Relaxed crystal structures

TiMo3C4 (R-3m), relaxed in r2SCAN:
{"group": "R-3m", "cell": {"a": 2.965, "c": 32.313}, "sites": [["Ti", "3a", 0, 0, 0], ["Mo", "3b", 0, 0, 0.5], ["Mo", "6c", 0, 0, 0.4129], ["C", "6c", 0, 0, 0.2937], ["C", "6c", 0, 0, 0.2101]]}

TiMoC2 (R-3m), relaxed in r2SCAN:
{"group": "R-3m", "cell": {"a": 3, "c": 31.67}, "sites": [["Ti", "3a", 0, 0, 0], ["Ti", "3b", 0, 0, 0.5], ["Mo", "6c", 0, 0, 0.4141], ["C", "6c", 0, 0, 0.2931], ["C", "6c", 0, 0, 0.2091]]}

TiTaNb2C4 (R-3m), relaxed in r2SCAN:
{"group": "R-3m", "cell": {"a": 3.142, "c": 30.745}, "sites": [["Ti", "3a", 0, 0, 0], ["Ta", "3b", 0, 0, 0.5], ["Nb", "6c", 0, 0, 0.2511], ["C", "6c", 0, 0, 0.3736], ["C", "6c", 0, 0, 0.1251]]}

V4C3N (R-3m), relaxed in r2SCAN:
{"group": "R-3m", "cell": {"a": 2.88, "c": 29.432}, "sites": [["C", "3a", 0, 0, 0], ["N", "3b", 0, 0, 0.5], ["V", "6c", 0, 0, 0.2918], ["C", "6c", 0, 0, 0.4158], ["V", "6c", 0, 0, 0.1226]]}

Nb2CN (R-3m), relaxed in r2SCAN:
{"group": "R-3m", "cell": {"a": 3.05, "c": 33.046}, "sites": [["Nb", "3a", 0, 0, 0], ["Nb", "3b", 0, 0, 0.5], ["Nb", "6c", 0, 0, 0.413], ["C", "6c", 0, 0, 0.2933], ["N", "6c", 0, 0, 0.2085]]}

Nb2CN (R-3m), relaxed in r2SCAN:
{"group": "R-3m", "cell": {"a": 3.087, "c": 31.898}, "sites": [["N", "3a", 0, 0, 0], ["N", "3b", 0, 0, 0.5], ["Nb", "6c", 0, 0, 0.292], ["C", "6c", 0, 0, 0.4154], ["Nb", "6c", 0, 0, 0.1228]]}

Nb4C3N (R-3m), relaxed in LDA:
{"group": "R-3m", "cell": {"a": 3.068, "c": 31.472}, "sites": [["C", "3a", 0, 0, 0], ["N", "3b", 0, 0, 0.5], ["Nb", "6c", 0, 0, 0.2919], ["C", "6c", 0, 0, 0.416], ["Nb", "6c", 0, 0, 0.123]]}

Nb4C3N (P63/mmc), relaxed in r2SCAN:
{"group": "P6_3/mmc", "cell": {"a": 3.099, "c": 21.451}, "sites": [["C", "2a", 0, 0, 0], ["Nb", "4f", "1/3", "2/3", 0.5619], ["C", "4f", "1/3", "2/3", 0.1227], ["Nb", "4e", 0, 0, 0.1828], ["N", "2c", "1/3", "2/3", 0.25]]}
